Relaxed structures from a DFT study of interstitial H in amorphous InGaZnO4 of low density (5.53 g/cm³)

They can include metastable forms and reference structures, such as a clean host or a free molecule. Learned potentials proposed many of the starting structures, and made any amorphous part.

A periodic cell (Ga24HIn24O96Zn24, charge +1), relaxed in HSE06:
169
Lattice="13.2654 0 0 0 13.2654 0 0 0 13.2654" pbc="T T T"
In 7.664 1.772 0.077
O 2.974 5.687 0.061
O 11.415 3.025 0.226
Ga 2.856 1.741 0.29
Zn 13.167 2.244 0.74
Zn 10.402 9.499 0.655
O 6.735 8.678 0.798
O 5.568 4.197 0.875
O 8.739 10.734 1.023
O 6.319 0.444 1.077
O 3.619 8.703 1.107
Ga 2.393 11.902 1.208
O 4.216 11.953 1.242
O 1.982 0.417 1.339
O 8.008 5.726 1.252
Zn 10.008 5.963 1.264
In 10.05 12.408 1.283
In 5.169 10.017 1.351
Zn 3.778 4.701 1.564
O 3.207 2.864 1.679
O 8.191 2.782 1.835
Ga 7.115 4.27 1.844
Ga 7.576 7.417 1.8
O 9.419 7.821 1.77
O 12.154 12.485 1.765
Zn 10.246 3.052 1.868
H 1.384 9.99 1.88
O 11.265 9.739 2.352
O 1.483 10.735 2.493
Ga 5.444 13.02 2.527
O 10.245 1.246 2.582
O 10.733 4.768 2.606
O 0.201 2.127 2.677
Zn 3.44 7.809 2.782
Zn 8.071 10.718 2.869
O 4.059 5.991 2.954
O 6.123 11.157 2.982
In 2.352 1.654 3.097
Zn 12.574 10.918 3.056
In 12.09 0.713 3.343
Ga 10.19 8.589 3.26
O 9.204 12.247 3.319
O 6.63 7.366 3.392
O 3.955 0.353 3.577
O 3.835 9.839 3.648
O 6.711 4.519 3.673
In 8.494 0.954 3.799
O 6.485 0.502 4.013
Ga 5.552 5.976 3.983
O 11.268 7.389 4.14
O 8.759 9.367 4.087
Ga 11.032 5.544 4.202
O 2.125 7.923 4.186
Ga 2.009 9.791 4.301
Zn 0.033 3.185 4.519
O 12.241 12.306 4.531
O 0.077 9.781 4.574
Ga 5.217 10.592 4.567
O 1.924 2.808 4.687
O 8.997 2.703 4.914
Ga 8.044 4.274 4.944
Zn 7.403 8.3 4.923
O 9.35 5.616 5.024
Zn 10.239 11.844 4.957
Ga 4.976 0.453 5.147
O 11.939 1.908 5.122
O 12.481 4.852 5.141
O 4.863 6.213 5.66
In 12.109 8.485 5.698
O 5.945 9.377 5.693
O 9.436 0.202 5.845
In 2.918 6.921 5.769
O 2.063 10.944 5.775
O 4.879 11.967 5.79
Ga 10.364 1.867 5.968
O 10.934 10.385 5.972
In 13.21 11.337 6.103
O 4.544 1.863 6.203
In 2.965 3.305 6.375
O 2.01 5.175 6.423
O 7.207 4.457 6.535
Ga 0.183 5.468 6.599
O 0.257 7.274 6.587
O 7.625 7.341 6.636
Ga 9.242 6.497 6.697
O 10.555 7.757 7.039
O 2.938 8.409 7.243
In 3.604 10.844 7.153
Zn 5.892 5.673 7.286
O 1.482 2.374 7.497
Zn 8.55 0.426 7.607
O 7.17 1.821 7.631
O 12.947 9.845 7.622
O 9.805 5.114 7.749
In 6.391 8.796 7.652
In 10.029 9.642 7.661
O 10.01 2.114 7.769
Ga 5.467 2.437 7.752
O 4.506 4.074 7.788
Zn 1.041 8.547 7.82
O 12.998 12.464 7.905
In 8.407 3.528 7.99
O 8.062 9.977 7.975
O 12.963 4.807 8.267
O 2.765 12.337 8.282
In 1.206 0.537 8.392
O 4.797 9.893 8.607
O 5.507 7.113 8.668
Ga 0.697 3.386 8.875
Ga 12.6 11.011 9.044
O 4.838 1.543 9.205
In 3.511 7.893 9.227
O 7.977 12.857 9.241
In 11.07 5.448 9.309
O 10.813 10.61 9.315
O 13.05 1.889 9.521
Zn 11.073 2.106 9.464
O 7.241 4.212 9.45
Zn 3.755 4.654 9.484
Zn 7.929 10.887 9.599
Zn 6.311 0.49 9.728
O 1.474 8.644 9.691
O 2.163 3.441 9.976
O 2.672 6.174 10.141
Ga 3.234 12.416 10.06
O 2.117 0.573 10.344
O 11.757 7.194 10.275
O 11.011 3.779 10.489
O 9.264 6.131 10.547
O 5.038 12.347 10.509
Zn 3.681 2.067 10.623
Zn 6.199 7.41 10.586
O 6.961 9.261 10.637
O 10.249 0.848 10.652
In 0.548 7.059 10.756
In 5.058 10.218 10.79
O 13.249 11.025 10.76
Ga 7.968 4.901 10.938
O 3.001 10.775 10.859
Ga 8.762 13.195 11.123
O 4.391 8.234 11.16
Zn 10.508 10.504 11.199
Zn 0.664 1.516 11.255
O 4.29 3.914 11.336
O 8.687 11.347 11.325
Ga 1.422 10.01 11.355
O 7.078 0.639 11.621
O 0.25 5.207 11.566
Ga 10.367 7.174 11.589
O 6.544 5.928 11.661
In 2.16 4.512 11.842
O 9.77 8.826 12.14
O 7.479 3.558 12.23
Zn 11.777 4.498 12.198
O 4.009 1.104 12.347
Zn 10.888 1.533 12.334
Ga 5.758 4.387 12.33
O 1.296 8.382 12.261
O 12.738 0.794 12.579
In 7.776 9.845 12.594
In 5.425 12.878 12.629
O 1.455 2.658 12.722
In 3.178 7.601 12.721
O 5.839 10.822 12.718
O 10.966 6.114 12.924
O 11.104 11.146 12.903
In 12.884 12.074 12.978
O 9.338 0.498 13.112
O 1.435 11.169 13.087

A periodic cell (Ga24HIn24O96Zn24, charge -1), relaxed in r2SCAN:
169
Lattice="13.2654 0 0 0 13.2654 0 0 0 13.2654" pbc="T T T"
In 7.623 1.802 0.008
O 2.988 5.624 0.059
O 11.503 3.021 0.182
Ga 2.863 1.719 0.28
Zn 13.208 2.19 0.734
Zn 10.398 9.534 0.668
O 5.625 4.112 0.766
O 6.721 8.701 0.789
O 8.734 10.762 1.047
O 6.312 0.455 1.138
O 7.967 5.885 1.101
O 3.628 8.632 1.079
Zn 9.963 5.971 1.219
O 1.962 0.412 1.3
O 8.458 3.154 1.268
O 4.188 11.954 1.283
In 10.027 12.467 1.345
In 5.119 9.995 1.388
Ga 2.33 11.835 1.398
Zn 3.857 4.66 1.538
O 3.226 2.852 1.667
Ga 7.187 4.369 1.701
O 12.141 12.539 1.747
Zn 10.334 3.051 1.818
Ga 7.601 7.509 1.822
O 9.459 7.863 1.779
O 11.258 9.842 2.363
O 10.247 1.276 2.583
O 10.738 4.798 2.557
Ga 5.461 12.977 2.604
O 0.198 2.144 2.676
Zn 3.416 7.793 2.769
O 1.441 11.025 2.768
O 4.121 5.979 2.911
Zn 8.071 10.728 2.901
Zn 12.718 10.92 2.983
O 6.135 11.055 2.975
In 2.339 1.622 3.08
H 7.409 2.181 3.177
Ga 10.242 8.637 3.266
In 12.082 0.713 3.362
O 6.652 7.423 3.408
O 9.175 12.271 3.361
O 6.807 4.593 3.531
O 3.917 0.338 3.605
O 3.858 9.793 3.591
In 8.404 0.961 3.918
Ga 5.604 5.991 3.974
O 11.309 7.396 4.105
O 8.796 9.379 4.117
O 6.411 0.087 4.24
Ga 11.04 5.56 4.159
O 2.108 7.938 4.161
Ga 1.962 9.86 4.182
Zn 0.052 3.186 4.499
O 12.194 12.283 4.52
O 1.952 2.869 4.635
O 0.02 9.732 4.58
Ga 5.214 10.533 4.573
Ga 8.108 4.257 4.821
O 9.336 5.693 4.937
Zn 10.235 11.821 4.938
Zn 7.456 8.294 4.951
O 9.18 2.798 5.074
O 12.484 4.845 5.105
Ga 4.872 0.306 5.227
O 12.06 1.855 5.2
O 4.907 6.177 5.662
In 2.962 6.927 5.717
In 12.1 8.466 5.71
O 5.959 9.319 5.695
O 1.998 10.892 5.779
O 9.455 0.206 5.866
O 4.751 11.819 5.852
Ga 10.465 1.84 6.018
O 10.909 10.388 6.001
In 13.171 11.304 6.082
O 4.483 1.761 6.251
In 2.971 3.292 6.355
O 7.169 4.412 6.361
O 2.035 5.182 6.43
Ga 0.199 5.448 6.566
O 0.261 7.247 6.577
Ga 9.252 6.477 6.653
O 7.634 7.314 6.662
O 10.563 7.721 7.062
O 2.959 8.418 7.209
In 3.504 10.707 7.174
O 1.451 2.345 7.448
Zn 5.992 5.609 7.354
Zn 8.583 0.402 7.632
O 7.172 1.789 7.618
O 9.853 5.056 7.637
O 12.918 9.796 7.639
Ga 5.46 2.388 7.741
In 6.379 8.774 7.666
In 10.03 9.621 7.689
O 10.024 2.055 7.817
In 8.408 3.502 7.801
O 4.505 4.033 7.759
Zn 1.048 8.524 7.778
O 12.963 12.428 7.917
O 8.05 9.977 7.976
O 12.95 4.789 8.231
O 2.727 12.276 8.291
In 1.189 0.502 8.367
O 5.492 7.088 8.665
O 4.776 9.85 8.652
Ga 0.669 3.357 8.833
O 7.183 4.483 9.108
Ga 12.62 10.966 9.066
O 4.857 1.52 9.22
In 3.509 7.884 9.227
In 11.052 5.456 9.252
O 10.816 10.598 9.342
O 7.978 12.844 9.257
Zn 3.727 4.645 9.42
O 13.033 1.865 9.507
Zn 11.057 2.103 9.491
O 1.484 8.605 9.632
Zn 7.932 10.872 9.611
Zn 6.303 0.443 9.762
O 2.14 3.423 9.921
O 2.681 6.145 10.149
Ga 3.213 12.385 10.062
O 11.722 7.21 10.239
O 2.12 0.571 10.333
O 9.228 6.15 10.445
O 10.997 3.795 10.46
O 5.011 12.338 10.527
Zn 3.655 2.046 10.595
Zn 6.198 7.432 10.574
O 6.972 9.258 10.634
O 10.256 0.829 10.667
Ga 7.883 4.921 10.727
In 0.527 7.07 10.705
In 5.052 10.211 10.813
O 13.255 11.002 10.789
O 2.983 10.746 10.873
Zn 0.657 1.504 11.237
O 4.4 8.218 11.166
Zn 10.527 10.493 11.214
Ga 8.773 13.175 11.172
O 4.254 3.896 11.256
O 8.694 11.326 11.331
O 0.233 5.212 11.529
Ga 1.423 10.055 11.512
O 7.05 0.564 11.646
O 6.511 5.908 11.579
Ga 10.319 7.164 11.551
O 7.377 3.451 11.841
In 2.149 4.497 11.804
O 9.757 8.817 12.146
Ga 5.749 4.335 12.212
Zn 11.777 4.49 12.165
O 1.287 8.354 12.243
O 4.042 1.138 12.33
Zn 10.889 1.528 12.351
O 12.741 0.783 12.554
In 7.771 9.858 12.617
O 1.466 2.642 12.691
In 3.172 7.543 12.7
O 5.818 10.812 12.735
In 5.372 12.857 12.707
O 10.928 6.092 12.875
O 11.099 11.141 12.906
In 12.888 12.074 13.029
O 9.324 0.494 13.095
O 1.448 11.17 13.141

A periodic cell (Ga24HIn24O96Zn24, charge -1), relaxed in HSE06:
169
Lattice="13.2654 0 0 0 13.2654 0 0 0 13.2654" pbc="T T T"
In 7.62 1.792 0.024
O 2.991 5.638 0.039
O 11.506 3.027 0.189
Ga 2.857 1.718 0.281
Zn 13.21 2.204 0.732
Zn 10.407 9.548 0.657
O 5.62 4.142 0.777
O 6.743 8.731 0.799
O 8.747 10.779 1.037
O 6.292 0.459 1.131
O 7.971 5.889 1.108
O 3.658 8.622 1.067
Zn 9.972 5.984 1.224
O 1.973 0.415 1.314
O 8.443 3.149 1.275
O 4.182 11.942 1.286
In 5.123 10 1.377
Ga 2.329 11.84 1.412
In 10.02 12.481 1.354
Zn 3.845 4.674 1.532
O 3.215 2.857 1.66
Ga 7.187 4.376 1.7
Zn 10.325 3.055 1.821
Ga 7.607 7.516 1.815
O 9.46 7.868 1.775
O 12.119 12.539 1.755
O 11.28 9.821 2.349
O 10.257 1.277 2.592
O 10.736 4.806 2.564
Ga 5.459 12.979 2.604
O 0.199 2.121 2.679
Zn 3.411 7.794 2.761
O 1.443 11.014 2.77
O 4.12 5.981 2.914
Zn 8.072 10.737 2.892
Zn 12.719 10.912 2.993
O 6.127 11.056 2.966
In 2.347 1.634 3.076
H 7.403 2.14 3.145
Ga 10.25 8.638 3.253
In 12.078 0.71 3.37
O 6.663 7.412 3.4
O 9.177 12.279 3.361
O 6.818 4.594 3.536
O 3.917 0.35 3.596
O 3.855 9.784 3.596
In 8.401 0.956 3.918
Ga 5.608 5.99 3.961
O 11.304 7.405 4.114
O 8.803 9.38 4.094
O 6.401 0.082 4.239
Ga 11.053 5.569 4.158
O 2.114 7.933 4.165
Ga 1.963 9.851 4.187
Zn 0.048 3.174 4.492
O 12.207 12.286 4.526
O 1.95 2.845 4.642
O 0.02 9.728 4.593
Ga 5.206 10.536 4.564
Ga 8.118 4.273 4.827
Zn 7.458 8.308 4.937
Zn 10.243 11.839 4.949
O 9.362 5.685 4.957
O 9.161 2.796 5.063
O 12.494 4.843 5.093
Ga 4.864 0.305 5.219
O 12.04 1.857 5.195
O 4.903 6.185 5.642
In 2.963 6.918 5.709
In 12.093 8.471 5.718
O 5.975 9.345 5.689
O 2 10.869 5.788
O 4.729 11.819 5.837
O 9.446 0.217 5.864
Ga 10.446 1.851 6.011
O 10.906 10.394 6.009
In 13.18 11.296 6.079
O 4.475 1.755 6.25
In 2.963 3.279 6.354
O 7.198 4.455 6.373
O 2.036 5.174 6.401
Ga 0.202 5.439 6.557
O 0.234 7.234 6.572
Ga 9.252 6.488 6.66
O 7.643 7.338 6.652
O 10.548 7.748 7.052
O 2.971 8.391 7.206
In 3.506 10.712 7.174
Zn 5.968 5.625 7.324
O 1.47 2.325 7.459
Zn 8.559 0.428 7.63
O 7.167 1.818 7.588
In 6.373 8.784 7.649
O 12.939 9.794 7.622
Ga 5.451 2.38 7.738
O 4.498 4.022 7.749
O 9.84 5.083 7.67
In 10.016 9.633 7.68
O 10.014 2.08 7.809
In 8.403 3.521 7.808
Zn 1.053 8.501 7.758
O 12.989 12.412 7.909
O 8.046 9.964 7.994
O 12.954 4.764 8.213
O 2.733 12.271 8.292
In 1.195 0.49 8.368
O 4.772 9.853 8.641
O 5.501 7.105 8.652
Ga 0.67 3.34 8.827
O 7.194 4.44 9.144
Ga 12.631 10.948 9.051
O 4.864 1.523 9.223
In 3.505 7.863 9.22
In 11.059 5.44 9.265
O 10.83 10.579 9.326
O 7.966 12.854 9.257
Zn 3.735 4.619 9.428
O 13.039 1.845 9.493
Zn 11.061 2.098 9.484
O 1.485 8.547 9.609
Zn 7.913 10.883 9.613
Zn 6.292 0.437 9.784
O 2.128 3.417 9.929
O 2.712 6.128 10.148
Ga 3.21 12.373 10.061
O 11.723 7.185 10.247
O 2.119 0.557 10.324
O 11.064 3.791 10.461
O 9.24 6.11 10.483
O 5.003 12.325 10.532
Zn 3.653 2.032 10.602
Zn 6.188 7.435 10.57
O 10.228 0.859 10.675
In 0.521 7.083 10.721
O 6.956 9.273 10.654
Ga 7.876 4.907 10.751
In 5.038 10.204 10.813
O 13.26 10.983 10.771
O 2.975 10.745 10.882
Zn 0.661 1.499 11.232
O 4.386 8.219 11.155
Zn 10.53 10.487 11.203
Ga 8.767 13.179 11.175
O 4.249 3.875 11.274
O 8.701 11.333 11.324
Ga 1.417 10.084 11.544
O 0.26 5.247 11.565
O 6.496 5.901 11.57
Ga 10.319 7.16 11.556
O 7.049 0.558 11.664
In 2.156 4.503 11.797
O 7.365 3.45 11.88
O 9.755 8.816 12.136
Ga 5.739 4.336 12.223
Zn 11.796 4.508 12.18
O 1.3 8.371 12.236
O 4.023 1.11 12.337
Zn 10.889 1.53 12.359
O 12.743 0.782 12.554
In 7.774 9.879 12.616
O 1.471 2.644 12.686
In 3.17 7.551 12.693
O 5.813 10.817 12.731
In 5.367 12.852 12.71
O 10.944 6.11 12.886
O 11.112 11.144 12.891
O 9.321 0.498 13.108
In 12.873 12.09 13.057
O 1.426 11.191 13.156

A periodic cell (Ga24HIn24O96Zn24, charge -1), relaxed in r2SCAN:
169
Lattice="13.2654 0 0 0 13.2654 0 0 0 13.2654" pbc="T T T"
In 7.649 1.766 0.094
O 2.962 5.663 0.121
O 11.361 3.048 0.191
Ga 2.807 1.723 0.318
Zn 10.446 9.536 0.638
Zn 13.122 2.245 0.698
O 6.749 8.676 0.827
O 5.551 4.178 0.913
O 3.642 8.677 1.046
O 8.763 10.742 1.015
O 6.328 0.429 1.1
O 4.189 11.965 1.242
O 1.928 0.39 1.321
O 8.018 5.709 1.26
Zn 10.009 5.955 1.252
In 10.065 12.432 1.28
In 5.148 10.016 1.39
Ga 2.335 11.821 1.362
Zn 3.76 4.666 1.639
O 3.136 2.85 1.726
O 12.161 12.535 1.727
Ga 7.588 7.408 1.822
O 9.44 7.817 1.75
O 8.172 2.759 1.884
Zn 10.248 3.046 1.862
Ga 7.107 4.266 1.876
O 11.274 9.803 2.342
O 10.231 1.24 2.544
Ga 5.42 13.013 2.542
O 0.101 2.197 2.613
O 10.731 4.759 2.592
Zn 3.429 7.842 2.737
O 1.447 11.017 2.735
Zn 8.083 10.717 2.853
O 4.045 6.026 2.956
Zn 12.719 10.915 2.971
O 6.165 11.179 2.976
In 2.265 1.565 3.105
Ga 10.217 8.615 3.231
In 12.089 0.711 3.339
O 9.192 12.257 3.313
O 6.639 7.327 3.405
O 3.918 9.828 3.526
O 3.938 0.318 3.589
In 8.454 0.974 3.747
O 6.704 4.523 3.696
O 6.458 0.506 4.029
Ga 5.511 5.957 4.03
O 11.271 7.388 4.112
O 2.122 8.004 4.132
O 8.761 9.357 4.056
Ga 11.025 5.547 4.189
Ga 1.994 9.896 4.154
Zn 13.217 3.152 4.536
Ga 5.253 10.555 4.541
O 12.191 12.295 4.514
O 0.045 9.776 4.587
H 4.091 3.915 4.716
O 1.637 2.332 4.843
O 8.951 2.695 4.919
Zn 7.43 8.265 4.91
Zn 10.229 11.835 4.94
Ga 8.033 4.284 4.963
O 9.353 5.619 5.022
O 11.848 1.896 5.12
O 12.467 4.847 5.135
Ga 4.952 0.393 5.174
O 4.916 6.4 5.705
In 2.902 6.963 5.706
In 12.093 8.502 5.688
O 5.985 9.354 5.676
O 2.087 10.937 5.735
O 4.904 11.894 5.783
O 9.375 0.171 5.862
Ga 10.29 1.835 5.98
In 3.066 3.339 6.045
O 10.882 10.369 5.968
In 13.246 11.357 6.059
O 4.458 1.635 6.365
O 2.002 5.197 6.351
O 7.228 4.506 6.563
Ga 0.2 5.488 6.574
O 0.274 7.297 6.553
O 7.689 7.374 6.638
Ga 9.264 6.477 6.713
O 10.598 7.72 7.084
In 3.607 10.77 7.128
O 2.966 8.459 7.207
Zn 5.816 5.615 7.303
O 1.692 2.484 7.503
Zn 8.495 0.399 7.609
In 6.407 8.763 7.643
O 12.942 9.873 7.613
O 7.13 1.816 7.676
O 9.818 5.075 7.748
In 10.052 9.63 7.692
O 9.977 2.092 7.786
Ga 5.388 2.382 7.79
O 4.558 4.077 7.829
Zn 1.057 8.584 7.764
O 13.074 12.504 7.877
In 8.373 3.516 8.03
O 8.072 9.971 7.996
In 1.326 0.601 8.277
O 13.003 4.846 8.267
O 2.808 12.311 8.257
O 4.83 9.871 8.624
O 5.52 7.085 8.682
Ga 0.786 3.427 8.82
Ga 12.655 11.059 9.031
In 3.521 7.893 9.209
O 4.823 1.532 9.293
In 11.093 5.449 9.299
O 10.849 10.67 9.311
O 7.95 12.838 9.253
O 13.085 1.928 9.424
Zn 11.112 2.105 9.422
O 7.247 4.229 9.515
Zn 3.775 4.63 9.49
O 1.493 8.618 9.623
Zn 7.928 10.866 9.621
Zn 6.301 0.479 9.755
O 2.17 3.438 10.033
Ga 3.229 12.402 10.045
O 2.699 6.159 10.175
O 2.12 0.572 10.316
O 11.76 7.22 10.254
O 11.005 3.766 10.484
O 5.028 12.34 10.537
O 10.229 0.864 10.604
O 9.277 6.153 10.551
Zn 6.209 7.386 10.583
Zn 3.658 2.076 10.674
In 0.568 7.063 10.695
O 6.99 9.234 10.653
In 5.072 10.206 10.803
O 3.001 10.747 10.834
O 0.007 11.046 10.763
Ga 7.994 4.92 10.989
O 4.416 8.215 11.149
Ga 8.754 13.2 11.129
Zn 0.662 1.548 11.181
Zn 10.543 10.549 11.184
O 8.697 11.348 11.331
O 4.307 3.934 11.363
Ga 1.431 10.063 11.463
O 7.059 0.634 11.636
O 0.237 5.222 11.557
Ga 10.393 7.198 11.586
O 6.569 5.952 11.723
In 2.156 4.516 11.876
O 9.811 8.854 12.135
Zn 11.782 4.505 12.179
O 1.296 8.374 12.228
Zn 10.857 1.582 12.272
O 7.499 3.58 12.286
O 4.008 1.142 12.386
Ga 5.763 4.4 12.367
O 12.709 0.844 12.498
In 7.786 9.832 12.612
O 1.427 2.654 12.712
In 3.178 7.56 12.688
O 5.848 10.809 12.736
In 5.376 12.863 12.666
O 10.977 6.119 12.92
O 11.129 11.18 12.883
In 12.918 12.135 12.98
O 9.339 0.51 13.079
O 1.456 11.191 13.097

A periodic cell (Ga24HIn24O96Zn24, charge -1), relaxed in HSE06:
169
Lattice="13.2654 0 0 0 13.2654 0 0 0 13.2654" pbc="T T T"
In 7.643 1.761 0.101
O 2.962 5.672 0.097
O 11.369 3.048 0.203
Ga 2.803 1.722 0.317
Zn 10.447 9.542 0.63
Zn 13.128 2.252 0.7
O 6.763 8.711 0.836
O 5.549 4.205 0.911
O 3.667 8.657 1.036
O 8.768 10.756 1.006
O 6.304 0.44 1.093
O 8.01 5.734 1.243
O 4.18 11.954 1.248
O 1.941 0.395 1.338
Zn 10.009 5.969 1.256
In 10.051 12.436 1.289
In 5.141 10.02 1.382
Ga 2.33 11.827 1.373
Zn 3.753 4.678 1.625
O 3.128 2.855 1.717
O 12.131 12.54 1.734
O 8.175 2.789 1.845
Ga 7.592 7.427 1.816
O 9.441 7.828 1.752
Zn 10.236 3.047 1.87
Ga 7.112 4.286 1.856
O 11.288 9.79 2.333
Ga 5.425 13.013 2.541
O 10.211 1.244 2.583
O 0.095 2.167 2.618
O 10.722 4.77 2.599
Zn 3.42 7.833 2.73
O 1.448 11.005 2.736
Zn 8.081 10.718 2.847
O 4.048 6.023 2.958
Zn 12.72 10.905 2.982
O 6.157 11.18 2.968
In 2.279 1.579 3.102
Ga 10.225 8.619 3.226
In 12.072 0.705 3.347
O 9.2 12.248 3.321
O 6.646 7.331 3.396
O 3.916 9.823 3.522
O 3.955 0.34 3.582
O 6.725 4.541 3.683
In 8.469 0.94 3.81
O 6.47 0.496 4.031
Ga 5.521 5.962 4.015
O 8.767 9.356 4.04
O 11.268 7.399 4.124
O 2.133 7.999 4.143
Ga 11.037 5.559 4.187
Ga 1.997 9.886 4.157
Zn 13.214 3.144 4.516
Ga 5.245 10.556 4.531
O 12.21 12.295 4.522
O 0.048 9.771 4.603
O 1.652 2.354 4.822
H 4.119 3.914 4.75
O 8.946 2.694 4.93
Zn 7.431 8.278 4.904
Ga 8.044 4.292 4.955
O 9.377 5.609 5.038
Zn 10.248 11.834 4.952
O 11.848 1.89 5.122
O 12.477 4.846 5.119
Ga 4.958 0.397 5.169
O 4.919 6.404 5.685
In 2.914 6.953 5.703
In 12.085 8.508 5.7
O 5.991 9.374 5.671
O 2.1 10.919 5.74
O 4.891 11.896 5.767
O 9.381 0.181 5.861
Ga 10.296 1.848 5.985
In 3.062 3.335 6.045
O 10.876 10.362 5.981
In 0.003 11.35 6.058
O 2.002 5.199 6.337
O 4.461 1.632 6.361
O 7.255 4.547 6.557
Ga 0.201 5.481 6.563
O 0.239 7.283 6.557
O 7.698 7.399 6.634
Ga 9.261 6.483 6.716
O 10.581 7.738 7.081
In 3.615 10.785 7.129
O 2.972 8.425 7.212
Zn 5.801 5.616 7.284
O 1.698 2.461 7.499
Zn 8.483 0.431 7.614
O 7.133 1.846 7.624
In 6.396 8.77 7.628
O 12.97 9.875 7.598
In 10.029 9.631 7.688
O 9.976 2.109 7.783
Ga 5.39 2.378 7.785
O 4.57 4.074 7.834
O 9.811 5.098 7.774
Zn 1.059 8.557 7.754
O 13.095 12.49 7.869
In 8.374 3.532 8.009
O 8.062 9.959 8.013
O 13 4.818 8.244
In 1.327 0.591 8.278
O 2.813 12.312 8.256
O 4.827 9.883 8.611
O 5.521 7.103 8.672
Ga 0.783 3.406 8.805
Ga 12.66 11.042 9.016
In 3.511 7.87 9.207
O 4.838 1.538 9.293
In 11.1 5.435 9.307
O 10.859 10.646 9.297
O 7.942 12.852 9.255
O 13.09 1.909 9.411
Zn 11.113 2.102 9.428
O 7.276 4.166 9.53
Zn 3.775 4.612 9.497
O 1.49 8.567 9.61
Zn 7.907 10.88 9.621
Zn 6.291 0.472 9.784
O 2.155 3.435 10.03
Ga 3.225 12.394 10.042
O 2.718 6.146 10.181
O 2.12 0.564 10.304
O 11.757 7.192 10.263
O 11.064 3.767 10.488
O 5.016 12.33 10.544
O 10.211 0.883 10.62
O 9.28 6.117 10.58
Zn 6.197 7.398 10.58
Zn 3.655 2.062 10.672
In 0.56 7.074 10.716
O 6.97 9.254 10.673
O 0.005 11.029 10.748
In 5.053 10.202 10.803
O 2.988 10.749 10.838
Ga 7.98 4.902 10.993
O 4.398 8.22 11.14
Ga 8.751 13.202 11.135
Zn 0.665 1.542 11.177
Zn 10.543 10.537 11.176
O 8.703 11.352 11.324
O 4.293 3.909 11.375
Ga 1.421 10.088 11.489
O 0.258 5.254 11.595
Ga 10.384 7.189 11.588
O 7.059 0.617 11.657
O 6.545 5.932 11.688
In 2.157 4.517 11.864
O 9.803 8.849 12.127
Zn 11.793 4.52 12.197
O 1.304 8.391 12.225
Zn 10.861 1.575 12.291
O 7.474 3.568 12.292
O 3.989 1.115 12.388
Ga 5.748 4.394 12.365
O 12.715 0.836 12.5
In 7.781 9.856 12.61
O 1.432 2.653 12.707
In 3.172 7.565 12.681
O 5.834 10.816 12.733
In 5.367 12.86 12.672
O 10.985 6.134 12.929
O 11.132 11.181 12.876
In 12.898 12.143 13.007
O 9.335 0.514 13.099
O 1.433 11.213 13.11
